Relaxed structures from a DFT study of Cl at the coincidence interface of Cu(111) with Ta-terminated trigonal Ta2N(0001)

They can include metastable forms and reference structures, such as a clean host or a free molecule. Learned potentials proposed many of the starting structures, and made any amorphous part.

A periodic cell (ClCu90N18Ta36), relaxed in r2SCAN with the first 31 atoms held:
145
Lattice="8.849 2.1896 0 -6.3207 6.5687 0 0 0 24.4581" pbc="T T T"
N 0.414 4.614 19.546
N 3.371 5.349 19.546
N 1.256 7.543 19.546
N -0.437 1.718 19.59
N 2.528 2.434 19.555
N 5.494 3.158 19.59
N -2.545 3.871 19.59
N -4.647 6.081 19.555
N -1.689 6.802 19.555
Ta 1.271 1.219 20.847
Ta 4.208 1.929 20.847
Ta -2.966 5.6 20.847
Ta 7.206 2.64 20.903
Ta -0.844 3.46 20.903
Ta 2.095 4.14 20.853
Ta 4.999 4.837 20.903
Ta 0.005 6.324 20.853
Ta 2.941 7.042 20.853
Cu 0.53 4.938 23.033
Cu 3.032 5.288 23.033
Cu -3.376 7.295 23.031
Cu 1.479 7.28 23.033
Cu 0.284 0.52 23.115
Cu 1.645 2.766 23.072
Cu 4.096 3.133 23.115
Cu -1.868 5.094 23.115
Cu -4.493 5.151 23.072
Cu -0.961 7.4 23.072
Cu -0.794 2.678 23.284
Cu 6.504 2.988 23.284
Cu 5.651 5.271 23.284
Cu 2.956 2.189 0.715
Cu 1.732 4.37 0.676
Cu 0.375 6.533 0.676
Cu -4.642 6.588 0.71
Cu -2.126 6.566 0.712
Cu 2.926 6.627 0.676
Cu 0.461 2.146 0.802
Cu 5.405 2.179 0.802
Cu 7.935 2.184 0.755
Cu -0.808 4.333 0.753
Cu -3.358 4.449 0.8
Cu 4.227 4.444 0.756
Cu 6.735 4.384 0.879
Cu -0.839 1.461 2.84
Cu 1.69 1.467 2.812
Cu 4.194 1.457 2.816
Cu -2.119 3.675 2.839
Cu 0.427 3.664 2.804
Cu 2.941 3.66 2.789
Cu 5.455 3.65 2.839
Cu -0.854 5.846 2.783
Cu 1.676 5.848 2.76
Cu -3.387 5.866 2.815
Cu 4.193 5.861 2.804
Cu 0.408 8.021 2.804
Cu 2.94 8.042 2.784
Cu 0.408 0.738 4.873
Cu 2.924 0.75 4.851
Cu -0.857 2.925 4.861
Cu 1.668 2.938 4.866
Cu 4.197 2.936 4.868
Cu 6.736 2.926 4.872
Cu -4.651 5.11 4.865
Cu -2.12 5.125 4.862
Cu 0.419 5.125 4.863
Cu 2.936 5.121 4.87
Cu 5.462 5.113 4.872
Cu -0.849 7.308 4.86
Cu 1.692 7.309 4.854
Cu -2.117 2.206 6.938
Cu 0.394 2.216 6.931
Cu 2.936 2.224 6.893
Cu 5.481 2.215 6.913
Cu -3.385 4.371 6.92
Cu -0.856 4.358 6.876
Cu 4.214 4.41 6.944
Cu -4.674 6.573 6.894
Cu -2.156 6.593 6.863
Cu 0.437 6.609 6.895
Cu 7.98 2.21 6.952
Cu 1.691 4.389 6.963
Cu 2.936 6.58 6.975
Cu 1.692 1.471 8.892
Cu 4.198 1.517 8.873
Cu -3.488 5.818 8.896
Cu -0.858 1.522 9.035
Cu -2.18 3.603 9.044
Cu 3.035 3.708 9.024
Cu 5.492 3.651 9.013
Cu 2.843 8.11 9.03
Cu 0.543 3.532 9.137
Cl -0.644 5.661 9.096
Cu 1.78 5.863 9.11
Cu 4.224 5.897 9.097
Cu 0.381 8.106 9.086
Cu -3.349 7.275 10.761
Cu 0.543 1.187 11.116
Cu 4.578 2.562 11.112
Cu 6.954 2.914 11.192
Cu 2.176 2.977 11.165
Cu -0.97 3.054 11.211
Cu -2.647 4.945 11.22
Cu 5.391 4.895 11.179
Cu 3.053 5.274 11.228
Cu -4.968 5.457 11.158
Cu -0.962 6.813 11.186
Cu 1.501 7.281 11.226
Cu 0.604 4.862 11.314
Ta 2.934 0.729 13.25
Ta 3.762 3.666 13.349
Ta 5.914 1.47 13.351
Ta 0.811 2.93 13.356
Ta 6.725 4.376 13.406
Ta -1.237 5.106 13.374
Ta 1.682 5.847 13.421
Ta 4.609 6.529 13.377
Ta 2.512 8.739 13.361
N 2.518 2.413 14.634
N -4.63 6.089 14.635
N -1.711 6.821 14.63
N -0.424 1.692 14.662
N 5.456 3.156 14.657
N -2.533 3.901 14.661
N 0.42 4.613 14.692
N 3.364 5.343 14.695
N 1.249 7.553 14.691
Ta 1.259 1.212 15.923
Ta 4.203 1.942 15.919
Ta 7.153 2.677 15.949
Ta -0.853 3.403 15.944
Ta 2.1 4.129 15.944
Ta 5.052 4.866 15.947
Ta -2.959 5.601 15.919
Ta -0.016 6.327 15.941
Ta 2.944 7.059 15.945
Ta 5.892 1.459 18.291
Ta 8.845 2.19 18.292
Ta 0.835 2.909 18.29
Ta 3.792 3.639 18.292
Ta 6.737 4.373 18.315
Ta -1.275 5.101 18.289
Ta 1.679 5.834 18.283
Ta 4.635 6.562 18.289
Ta -3.376 7.293 18.281

A periodic cell (ClCu90N18Ta36), relaxed in r2SCAN with the first 31 atoms held:
145
Lattice="8.849 2.1896 0 -6.3207 6.5687 0 0 0 24.4581" pbc="T T T"
N 0.414 4.614 19.546
N 3.371 5.349 19.546
N 1.256 7.543 19.546
N -0.437 1.718 19.59
N 2.528 2.434 19.555
N 5.494 3.158 19.59
N -2.545 3.871 19.59
N -4.647 6.081 19.555
N -1.689 6.802 19.555
Ta 1.271 1.219 20.847
Ta 4.208 1.929 20.847
Ta -2.966 5.6 20.847
Ta 7.206 2.64 20.903
Ta -0.844 3.46 20.903
Ta 2.095 4.14 20.853
Ta 4.999 4.837 20.903
Ta 0.005 6.324 20.853
Ta 2.941 7.042 20.853
Cu 0.53 4.938 23.033
Cu 3.032 5.288 23.033
Cu -3.376 7.295 23.031
Cu 1.479 7.28 23.033
Cu 0.284 0.52 23.115
Cu 1.645 2.766 23.072
Cu 4.096 3.133 23.115
Cu -1.868 5.094 23.115
Cu -4.493 5.151 23.072
Cu -0.961 7.4 23.072
Cu -0.794 2.678 23.284
Cu 6.504 2.988 23.284
Cu 5.651 5.271 23.284
Cu 2.953 2.184 0.712
Cu 1.732 4.365 0.675
Cu 0.374 6.527 0.673
Cu -4.645 6.585 0.707
Cu -2.127 6.562 0.714
Cu 2.923 6.624 0.671
Cu 0.458 2.14 0.801
Cu 5.402 2.175 0.803
Cu 7.933 2.18 0.755
Cu -0.81 4.33 0.752
Cu -3.36 4.445 0.798
Cu 4.225 4.44 0.753
Cu 6.732 4.38 0.875
Cu -0.846 1.455 2.834
Cu 1.688 1.459 2.813
Cu 4.189 1.45 2.819
Cu 2.942 3.65 2.787
Cu 5.453 3.644 2.837
Cu -2.121 3.668 2.834
Cu 0.426 3.658 2.798
Cu -0.856 5.839 2.782
Cu 1.675 5.84 2.757
Cu -3.395 5.861 2.809
Cu 4.19 5.854 2.797
Cu 0.405 8.01 2.802
Cu 2.937 8.03 2.777
Cu 0.401 0.708 4.842
Cu -2.135 5.122 4.842
Cu 2.929 0.736 4.867
Cu -0.863 2.925 4.854
Cu 1.67 2.929 4.855
Cu 4.2 2.926 4.871
Cu 6.731 2.913 4.867
Cu -4.658 5.101 4.865
Cu 0.409 5.121 4.857
Cu 2.94 5.114 4.853
Cu 5.456 5.103 4.869
Cu -0.853 7.301 4.862
Cu 1.674 7.291 4.869
Cu 0.391 2.158 6.845
Cu 2.938 2.216 6.901
Cu 5.476 2.199 6.913
Cu 7.968 2.188 6.945
Cu -3.397 4.359 6.907
Cu -0.89 4.38 6.865
Cu 1.698 4.401 6.9
Cu 6.723 4.377 6.926
Cu -4.676 6.562 6.892
Cu -2.126 6.561 6.884
Cu 4.2 4.394 6.959
Cu 0.402 6.575 6.961
Cu 2.926 6.572 6.974
Cu 1.684 1.46 8.878
Cu 4.226 1.453 8.887
Cu -3.444 5.801 8.886
Cu -0.891 1.444 9.009
Cu -2.236 3.619 9.011
Cu 5.516 3.628 9.015
Cu -0.96 5.814 8.97
Cu 2.864 8.111 9.031
Cu 3.098 3.671 9.075
Cu 1.706 5.917 9.091
Cu 4.176 5.897 9.085
Cu 0.343 7.994 9.094
Cl 0.415 3.722 9.205
Cu -3.353 7.265 10.756
Cu 0.56 1.131 11.146
Cu 4.602 2.578 11.121
Cu -2.56 4.975 11.116
Cu 6.972 2.927 11.18
Cu 5.382 4.928 11.166
Cu 3.038 5.258 11.223
Cu -4.941 5.408 11.151
Cu -0.961 6.838 11.155
Cu 1.495 7.278 11.217
Cu 2.24 2.94 11.276
Cu -0.992 3.055 11.256
Cu 0.569 4.915 11.29
Ta 2.937 0.736 13.26
Ta -1.246 5.119 13.35
Ta 5.913 1.476 13.364
Ta 0.802 2.925 13.388
Ta 3.774 3.677 13.363
Ta 6.722 4.374 13.399
Ta 1.679 5.838 13.409
Ta 4.631 6.537 13.371
Ta 2.504 8.716 13.366
N 2.524 2.416 14.642
N -4.629 6.088 14.636
N -1.711 6.822 14.635
N -0.435 1.684 14.662
N 5.457 3.163 14.668
N -2.527 3.905 14.663
N 0.408 4.623 14.687
N 3.365 5.357 14.695
N 1.249 7.543 14.692
Ta 1.256 1.214 15.923
Ta 4.199 1.946 15.925
Ta 7.153 2.682 15.949
Ta -0.855 3.408 15.944
Ta 2.098 4.131 15.943
Ta 5.048 4.869 15.95
Ta -2.959 5.603 15.923
Ta -0.014 6.328 15.943
Ta 2.944 7.062 15.948
Ta 5.892 1.459 18.291
Ta 8.846 2.19 18.292
Ta 0.835 2.91 18.287
Ta 3.792 3.64 18.293
Ta 6.737 4.374 18.316
Ta -1.275 5.1 18.292
Ta 1.68 5.833 18.284
Ta 4.636 6.563 18.291
Ta -3.376 7.293 18.282

A periodic cell (ClCu90N18Ta36), relaxed in r2SCAN with the first 31 atoms held:
145
Lattice="8.849 2.1896 0 -6.3207 6.5687 0 0 0 24.4581" pbc="T T T"
N 0.414 4.614 19.546
N 3.371 5.349 19.546
N 1.256 7.543 19.546
N -0.437 1.718 19.59
N 2.528 2.434 19.555
N 5.494 3.158 19.59
N -2.545 3.871 19.59
N -4.647 6.081 19.555
N -1.689 6.802 19.555
Ta 1.271 1.219 20.847
Ta 4.208 1.929 20.847
Ta -2.966 5.6 20.847
Ta 7.206 2.64 20.903
Ta -0.844 3.46 20.903
Ta 2.095 4.14 20.853
Ta 4.999 4.837 20.903
Ta 0.005 6.324 20.853
Ta 2.941 7.042 20.853
Cu 0.53 4.938 23.033
Cu 3.032 5.288 23.033
Cu -3.376 7.295 23.031
Cu 1.479 7.28 23.033
Cu 0.284 0.52 23.115
Cu 1.645 2.766 23.072
Cu 4.096 3.133 23.115
Cu -1.868 5.094 23.115
Cu -4.493 5.151 23.072
Cu -0.961 7.4 23.072
Cu -0.794 2.678 23.284
Cu 6.504 2.988 23.284
Cu 5.651 5.271 23.284
Cu 2.957 2.18 0.708
Cu -0.807 4.326 0.75
Cu 1.736 4.361 0.673
Cu 0.376 6.524 0.672
Cu -4.642 6.579 0.709
Cu -2.125 6.557 0.708
Cu 2.928 6.62 0.674
Cu 0.463 2.136 0.802
Cu 5.406 2.17 0.801
Cu 7.938 2.174 0.751
Cu -3.357 4.439 0.802
Cu 4.229 4.436 0.75
Cu 6.737 4.375 0.877
Cu -0.837 1.445 2.836
Cu 1.698 1.448 2.81
Cu 4.193 1.441 2.809
Cu 0.431 3.65 2.798
Cu 2.946 3.642 2.781
Cu 5.456 3.637 2.835
Cu -2.112 3.66 2.836
Cu -0.851 5.831 2.782
Cu 1.679 5.833 2.751
Cu 4.194 5.844 2.798
Cu -3.381 5.852 2.811
Cu 0.411 8.006 2.797
Cu 2.942 8.027 2.781
Cu 1.673 2.903 4.842
Cu -4.637 5.097 4.84
Cu -0.854 7.293 4.843
Cu 0.412 0.716 4.864
Cu -0.851 2.913 4.864
Cu 4.204 2.911 4.865
Cu 6.737 2.908 4.863
Cu -2.112 5.099 4.865
Cu 0.415 5.103 4.856
Cu 2.937 5.095 4.853
Cu 5.468 5.096 4.863
Cu -3.379 7.288 4.87
Cu 1.68 7.285 4.854
Cu 0.396 2.189 6.912
Cu 2.952 2.191 6.893
Cu 5.487 2.183 6.914
Cu 7.979 2.177 6.936
Cu -3.383 4.346 6.912
Cu 1.682 4.338 6.897
Cu -0.842 4.351 6.938
Cu 4.213 4.382 6.936
Cu 6.733 4.366 6.916
Cu -2.111 6.538 6.894
Cu -4.662 6.559 6.892
Cu 0.384 6.564 6.899
Cu 2.961 6.575 6.893
Cu 4.252 1.4 8.892
Cu 1.692 1.511 8.892
Cu -3.446 5.807 8.893
Cu -0.88 1.47 9.007
Cu -2.124 3.603 9.008
Cu 3.074 3.582 9.003
Cu 5.5 3.649 9.008
Cu -0.966 5.736 9.007
Cu 2.918 8.162 9.004
Cu 0.413 3.56 9.073
Cu 4.27 5.865 9.071
Cu 0.342 8.055 9.075
Cl 1.683 5.836 9.297
Cu -3.381 7.288 10.775
Cu 0.499 1.09 11.085
Cu 4.473 2.655 11.085
Cu 2.048 2.964 11.137
Cu -2.478 4.993 11.087
Cu -4.879 5.401 11.138
Cu -0.994 6.944 11.139
Cu 6.867 2.933 11.168
Cu -0.937 3.024 11.166
Cu 5.409 4.976 11.166
Cu 0.436 4.947 11.294
Cu 3.057 5.205 11.292
Cu 1.527 7.352 11.295
Ta 2.939 0.733 13.282
Ta 5.912 1.483 13.357
Ta 0.801 2.934 13.356
Ta 3.756 3.665 13.353
Ta 6.73 4.383 13.398
Ta -1.252 5.127 13.357
Ta 4.631 6.538 13.358
Ta 2.519 8.732 13.359
Ta 1.674 5.839 13.455
N 2.515 2.42 14.645
N -4.63 6.091 14.645
N -1.71 6.827 14.646
N -0.422 1.692 14.659
N 5.45 3.166 14.659
N -2.531 3.912 14.661
N 0.401 4.614 14.694
N 3.376 5.352 14.693
N 1.248 7.558 14.692
Ta 1.255 1.22 15.929
Ta 4.201 1.95 15.928
Ta 7.153 2.683 15.944
Ta -0.854 3.411 15.944
Ta 2.099 4.133 15.945
Ta 5.048 4.87 15.945
Ta -2.961 5.604 15.929
Ta -0.017 6.335 15.945
Ta 2.946 7.065 15.946
Ta 5.891 1.459 18.292
Ta 8.844 2.19 18.293
Ta 0.835 2.91 18.291
Ta 3.792 3.641 18.293
Ta 6.736 4.373 18.314
Ta -1.275 5.101 18.292
Ta 1.679 5.834 18.28
Ta 4.634 6.563 18.293
Ta -3.376 7.293 18.284

A periodic cell (ClCu90N18Ta36), relaxed in r2SCAN with the first 31 atoms held:
145
Lattice="8.849 2.1896 0 -6.3207 6.5687 0 0 0 24.4581" pbc="T T T"
N 0.414 4.614 19.546
N 3.371 5.349 19.546
N 1.256 7.543 19.546
N -0.437 1.718 19.59
N 2.528 2.434 19.555
N 5.494 3.158 19.59
N -2.545 3.871 19.59
N -4.647 6.081 19.555
N -1.689 6.802 19.555
Ta 1.271 1.219 20.847
Ta 4.208 1.929 20.847
Ta -2.966 5.6 20.847
Ta 7.206 2.64 20.903
Ta -0.844 3.46 20.903
Ta 2.095 4.14 20.853
Ta 4.999 4.837 20.903
Ta 0.005 6.324 20.853
Ta 2.941 7.042 20.853
Cu 0.53 4.938 23.033
Cu 3.032 5.288 23.033
Cu -3.376 7.295 23.031
Cu 1.479 7.28 23.033
Cu 0.284 0.52 23.115
Cu 1.645 2.766 23.072
Cu 4.096 3.133 23.115
Cu -1.868 5.094 23.115
Cu -4.493 5.151 23.072
Cu -0.961 7.4 23.072
Cu -0.794 2.678 23.284
Cu 6.504 2.988 23.284
Cu 5.651 5.271 23.284
Cu 2.954 2.184 0.714
Cu 1.735 4.366 0.676
Cu 0.375 6.529 0.674
Cu -4.643 6.584 0.711
Cu -2.124 6.562 0.712
Cu 2.926 6.625 0.674
Cu 0.46 2.14 0.803
Cu 5.403 2.174 0.801
Cu 7.934 2.179 0.753
Cu -0.807 4.33 0.752
Cu -3.357 4.445 0.8
Cu 4.228 4.441 0.751
Cu 6.735 4.38 0.876
Cu 4.191 1.447 2.818
Cu -0.842 1.451 2.838
Cu 1.691 1.459 2.816
Cu 5.452 3.641 2.833
Cu -2.116 3.666 2.835
Cu 0.43 3.655 2.802
Cu 2.943 3.651 2.787
Cu -0.854 5.836 2.784
Cu 1.677 5.84 2.757
Cu -3.387 5.859 2.812
Cu 4.191 5.853 2.798
Cu 0.407 8.009 2.801
Cu 2.938 8.033 2.782
Cu 0.406 0.723 4.865
Cu 2.929 0.735 4.867
Cu -0.856 2.923 4.862
Cu 1.67 2.928 4.865
Cu 4.197 2.922 4.87
Cu 6.731 2.913 4.863
Cu -4.652 5.106 4.854
Cu -2.119 5.113 4.858
Cu 0.415 5.116 4.861
Cu 2.933 5.111 4.866
Cu 5.46 5.101 4.859
Cu -0.849 7.298 4.859
Cu 1.678 7.293 4.864
Cu 0.394 2.184 6.898
Cu 2.939 2.211 6.906
Cu 5.476 2.195 6.915
Cu 7.969 2.185 6.943
Cu -3.391 4.353 6.893
Cu -0.853 4.365 6.911
Cu 1.679 4.388 6.948
Cu 4.206 4.391 6.943
Cu 6.726 4.373 6.915
Cu -4.674 6.567 6.903
Cu -2.126 6.564 6.874
Cu 0.407 6.567 6.945
Cu 2.94 6.575 6.943
Cu 4.228 1.442 8.887
Cu 1.671 1.5 8.908
Cu -3.42 5.796 8.859
Cu -0.895 5.772 8.939
Cu -0.864 1.476 8.996
Cu -2.14 3.629 8.975
Cu 0.434 3.617 8.975
Cu 5.497 3.637 8.99
Cu 3.001 3.687 9.024
Cu 1.677 5.848 9.025
Cu 2.866 8.078 9.008
Cu 4.2 5.883 9.054
Cu 0.361 7.986 9.07
Cu -3.357 7.204 10.75
Cu 0.509 1.086 11.091
Cu 4.524 2.664 11.089
Cu 2.187 2.839 11.129
Cu -1.028 2.935 11.069
Cu -2.55 4.965 11.07
Cu -4.917 5.386 11.123
Cu -0.983 6.976 11.064
Cu 6.885 2.876 11.169
Cu 5.411 4.945 11.157
Cu 3.092 5.23 11.167
Cu 1.564 7.33 11.165
Cl 0.461 4.696 11.659
Ta 2.918 0.729 13.257
Ta -1.277 5.136 13.345
Ta 5.907 1.468 13.356
Ta 0.815 2.9 13.365
Ta 3.748 3.668 13.352
Ta 6.739 4.378 13.39
Ta 1.7 5.855 13.407
Ta 4.627 6.537 13.358
Ta 2.517 8.714 13.357
N 2.511 2.411 14.649
N 5.453 3.167 14.643
N -4.628 6.087 14.647
N -1.72 6.817 14.64
N -0.421 1.687 14.666
N -2.527 3.913 14.662
N 0.403 4.619 14.677
N 3.361 5.361 14.692
N 1.255 7.539 14.688
Ta 1.255 1.213 15.94
Ta 4.204 1.95 15.925
Ta 7.148 2.679 15.944
Ta 5.048 4.865 15.943
Ta -2.963 5.604 15.939
Ta -0.017 6.329 15.949
Ta -0.857 3.407 15.952
Ta 2.097 4.131 15.95
Ta 2.946 7.064 15.96
Ta 5.89 1.46 18.29
Ta 8.842 2.192 18.298
Ta 0.834 2.91 18.296
Ta 3.79 3.64 18.291
Ta 6.735 4.373 18.313
Ta -1.276 5.1 18.299
Ta 1.678 5.835 18.29
Ta 4.635 6.561 18.296
Ta -3.376 7.294 18.288

A periodic cell (ClCu90N18Ta36), relaxed in r2SCAN with the first 31 atoms held:
145
Lattice="8.849 2.1896 0 -6.3207 6.5687 0 0 0 24.4581" pbc="T T T"
N 0.414 4.614 19.546
N 3.371 5.349 19.546
N 1.256 7.543 19.546
N -0.437 1.718 19.59
N 2.528 2.434 19.555
N 5.494 3.158 19.59
N -2.545 3.871 19.59
N -4.647 6.081 19.555
N -1.689 6.802 19.555
Ta 1.271 1.219 20.847
Ta 4.208 1.929 20.847
Ta -2.966 5.6 20.847
Ta 7.206 2.64 20.903
Ta -0.844 3.46 20.903
Ta 2.095 4.14 20.853
Ta 4.999 4.837 20.903
Ta 0.005 6.324 20.853
Ta 2.941 7.042 20.853
Cu 0.53 4.938 23.033
Cu 3.032 5.288 23.033
Cu -3.376 7.295 23.031
Cu 1.479 7.28 23.033
Cu 0.284 0.52 23.115
Cu 1.645 2.766 23.072
Cu 4.096 3.133 23.115
Cu -1.868 5.094 23.115
Cu -4.493 5.151 23.072
Cu -0.961 7.4 23.072
Cu -0.794 2.678 23.284
Cu 6.504 2.988 23.284
Cu 5.651 5.271 23.284
Cu 2.947 2.175 0.714
Cu 1.725 4.357 0.678
Cu 0.367 6.517 0.676
Cu -4.652 6.574 0.713
Cu -2.133 6.551 0.712
Cu 2.917 6.614 0.678
Cu 0.454 2.131 0.803
Cu 5.396 2.165 0.799
Cu 7.928 2.169 0.754
Cu -0.816 4.32 0.756
Cu -3.368 4.434 0.801
Cu 4.22 4.43 0.752
Cu 6.727 4.37 0.875
Cu -0.853 1.437 2.835
Cu 1.678 1.442 2.818
Cu 4.18 1.428 2.815
Cu -2.135 3.648 2.836
Cu 0.413 3.641 2.807
Cu 2.929 3.633 2.787
Cu 5.442 3.622 2.831
Cu -3.404 5.84 2.812
Cu -0.868 5.818 2.789
Cu 1.659 5.821 2.767
Cu 4.173 5.831 2.799
Cu 0.394 7.992 2.801
Cu 2.922 8.014 2.789
Cu 0.384 0.701 4.862
Cu -0.88 2.906 4.862
Cu 1.65 2.908 4.862
Cu 4.179 2.896 4.862
Cu 6.719 2.888 4.861
Cu -4.678 5.068 4.853
Cu -2.143 5.086 4.859
Cu 0.389 5.094 4.882
Cu 2.905 5.085 4.876
Cu 5.435 5.073 4.858
Cu -3.406 7.273 4.863
Cu -0.865 7.27 4.865
Cu 1.653 7.266 4.879
Cu 0.36 2.173 6.888
Cu 2.916 2.176 6.883
Cu 5.462 2.167 6.898
Cu 7.947 2.157 6.95
Cu -3.416 4.309 6.894
Cu -0.891 4.341 6.934
Cu 6.697 4.348 6.909
Cu 4.168 4.357 6.934
Cu -4.699 6.511 6.866
Cu -2.136 6.518 6.889
Cu 1.637 4.357 6.971
Cu 0.376 6.539 6.996
Cu 2.898 6.537 6.979
Cu 1.63 1.43 8.813
Cu -3.459 5.735 8.844
Cu 4.212 1.41 8.855
Cu -0.9 1.472 8.975
Cu -2.173 3.585 9.007
Cu 0.396 3.59 9.031
Cu 2.953 3.638 9.004
Cu 5.453 3.627 8.969
Cu -0.913 5.714 9.033
Cu 2.828 8.049 9.02
Cu 1.635 5.799 9.102
Cu 4.167 5.833 9.065
Cu 0.317 7.988 9.097
Cu -3.385 7.159 10.669
Cu 0.451 1.066 10.99
Cu 4.711 2.551 11.032
Cu -0.971 3.055 11.147
Cu -2.552 4.921 11.106
Cu 6.968 2.955 11.183
Cu 5.345 4.908 11.155
Cu 0.474 4.962 11.187
Cu -4.947 5.417 11.152
Cu 2.997 5.351 11.191
Cu -1.033 6.835 11.184
Cu 1.451 7.29 11.217
Cl 2.407 2.676 11.619
Ta -3.364 7.264 13.243
Ta 2.519 8.734 13.342
Ta 5.921 1.486 13.366
Ta -2.119 2.213 13.39
Ta 0.783 2.953 13.35
Ta 3.787 3.695 13.363
Ta -1.237 5.105 13.351
Ta 1.676 5.843 13.414
Ta 4.637 6.529 13.358
N 2.527 2.409 14.635
N -4.618 6.095 14.63
N -1.711 6.822 14.632
N -0.414 1.71 14.651
N 5.454 3.178 14.664
N -2.526 3.914 14.674
N 0.414 4.615 14.697
N 3.369 5.357 14.696
N 1.263 7.551 14.674
Ta 1.262 1.222 15.928
Ta 4.209 1.95 15.935
Ta 7.159 2.683 15.936
Ta -2.955 5.608 15.934
Ta -0.009 6.337 15.941
Ta 2.947 7.07 15.945
Ta -0.856 3.413 15.96
Ta 2.105 4.136 15.953
Ta 5.056 4.875 15.958
Ta 5.893 1.46 18.288
Ta 8.845 2.191 18.289
Ta 0.835 2.91 18.296
Ta 3.792 3.641 18.299
Ta 6.737 4.372 18.317
Ta -1.274 5.101 18.297
Ta 1.679 5.836 18.283
Ta 4.634 6.562 18.297
Ta -3.376 7.293 18.289

A periodic cell (ClCu90N18Ta36), relaxed in r2SCAN with the first 31 atoms held:
145
Lattice="8.849 2.1896 0 -6.3207 6.5687 0 0 0 24.4581" pbc="T T T"
N 0.414 4.614 19.546
N 3.371 5.349 19.546
N 1.256 7.543 19.546
N -0.437 1.718 19.59
N 2.528 2.434 19.555
N 5.494 3.158 19.59
N -2.545 3.871 19.59
N -4.647 6.081 19.555
N -1.689 6.802 19.555
Ta 1.271 1.219 20.847
Ta 4.208 1.929 20.847
Ta -2.966 5.6 20.847
Ta 7.206 2.64 20.903
Ta -0.844 3.46 20.903
Ta 2.095 4.14 20.853
Ta 4.999 4.837 20.903
Ta 0.005 6.324 20.853
Ta 2.941 7.042 20.853
Cu 0.53 4.938 23.033
Cu 3.032 5.288 23.033
Cu -3.376 7.295 23.031
Cu 1.479 7.28 23.033
Cu 0.284 0.52 23.115
Cu 1.645 2.766 23.072
Cu 4.096 3.133 23.115
Cu -1.868 5.094 23.115
Cu -4.493 5.151 23.072
Cu -0.961 7.4 23.072
Cu -0.794 2.678 23.284
Cu 6.504 2.988 23.284
Cu 5.651 5.271 23.284
Cu 2.956 2.182 0.716
Cu 1.735 4.364 0.681
Cu 0.377 6.527 0.681
Cu -4.641 6.581 0.716
Cu -2.124 6.559 0.717
Cu 2.928 6.621 0.681
Cu 0.462 2.139 0.806
Cu 5.406 2.174 0.805
Cu 7.937 2.177 0.758
Cu -0.806 4.329 0.758
Cu -3.357 4.442 0.805
Cu 4.23 4.438 0.757
Cu 6.737 4.378 0.881
Cu -0.837 1.45 2.845
Cu 4.197 1.443 2.823
Cu 1.696 1.456 2.823
Cu 2.947 3.647 2.793
Cu 5.458 3.639 2.844
Cu -2.115 3.663 2.845
Cu 0.432 3.653 2.813
Cu -0.852 5.832 2.795
Cu 1.678 5.836 2.77
Cu 4.193 5.849 2.81
Cu -3.385 5.853 2.824
Cu 0.411 8.008 2.811
Cu 2.94 8.03 2.793
Cu 0.414 0.722 4.874
Cu -0.852 2.922 4.875
Cu 1.675 2.924 4.875
Cu 4.201 2.915 4.875
Cu 6.74 2.911 4.874
Cu -4.652 5.099 4.873
Cu -2.113 5.108 4.875
Cu 0.415 5.112 4.882
Cu 2.932 5.103 4.88
Cu 5.463 5.1 4.874
Cu -3.38 7.295 4.875
Cu -0.843 7.291 4.875
Cu 1.681 7.288 4.879
Cu 0.386 2.198 6.913
Cu 2.944 2.2 6.914
Cu 5.493 2.198 6.914
Cu 7.982 2.183 6.947
Cu -3.383 4.344 6.912
Cu -0.848 4.362 6.949
Cu 4.208 4.385 6.948
Cu 6.731 4.373 6.934
Cu -4.662 6.559 6.912
Cu -2.106 6.55 6.913
Cu 1.673 4.379 6.979
Cu 0.416 6.561 6.978
Cu 2.935 6.559 6.978
Cu 1.611 1.518 8.867
Cu 4.29 1.475 8.868
Cu -3.409 5.747 8.867
Cu -0.88 1.474 9.02
Cu -2.125 3.613 9.02
Cu 3.017 3.702 9.016
Cu 5.495 3.655 9.019
Cu -0.845 5.735 9.017
Cu 2.847 8.065 9.014
Cu 0.449 3.619 9.082
Cu 1.673 5.834 9.09
Cu 4.202 5.88 9.081
Cu 0.369 8.001 9.081
Cl 2.938 0.73 10.651
Cu 0.438 1.102 11.124
Cu 4.508 2.71 11.122
Cu 2.004 3.061 11.146
Cu -2.453 4.946 11.119
Cu -4.93 5.33 11.141
Cu -0.9 6.944 11.144
Cu 6.871 2.916 11.172
Cu -0.923 3.044 11.173
Cu 0.467 4.989 11.204
Cu 5.392 4.987 11.171
Cu 3.014 5.224 11.204
Cu 1.542 7.311 11.203
Ta 2.938 0.731 13.184
Ta 5.916 1.489 13.374
Ta 0.789 2.932 13.374
Ta 3.743 3.676 13.363
Ta 6.729 4.378 13.402
Ta -1.236 5.128 13.362
Ta 1.672 5.84 13.418
Ta 4.633 6.529 13.37
Ta 2.511 8.713 13.365
N 2.517 2.392 14.617
N -4.612 6.103 14.617
N -1.732 6.833 14.618
N -0.425 1.683 14.658
N 5.444 3.167 14.659
N -2.527 3.912 14.657
N 0.414 4.624 14.693
N 3.358 5.359 14.692
N 1.251 7.539 14.694
Ta 1.257 1.217 15.921
Ta 4.198 1.947 15.922
Ta 7.15 2.68 15.938
Ta -0.855 3.408 15.937
Ta 2.098 4.133 15.939
Ta 5.048 4.87 15.938
Ta -2.96 5.607 15.92
Ta -0.016 6.33 15.94
Ta 2.944 7.063 15.941
Ta 5.892 1.461 18.29
Ta 8.843 2.19 18.29
Ta 0.834 2.909 18.288
Ta 3.792 3.641 18.291
Ta 6.736 4.373 18.309
Ta -1.274 5.099 18.29
Ta 1.679 5.834 18.278
Ta 4.635 6.561 18.29
Ta -3.376 7.292 18.286
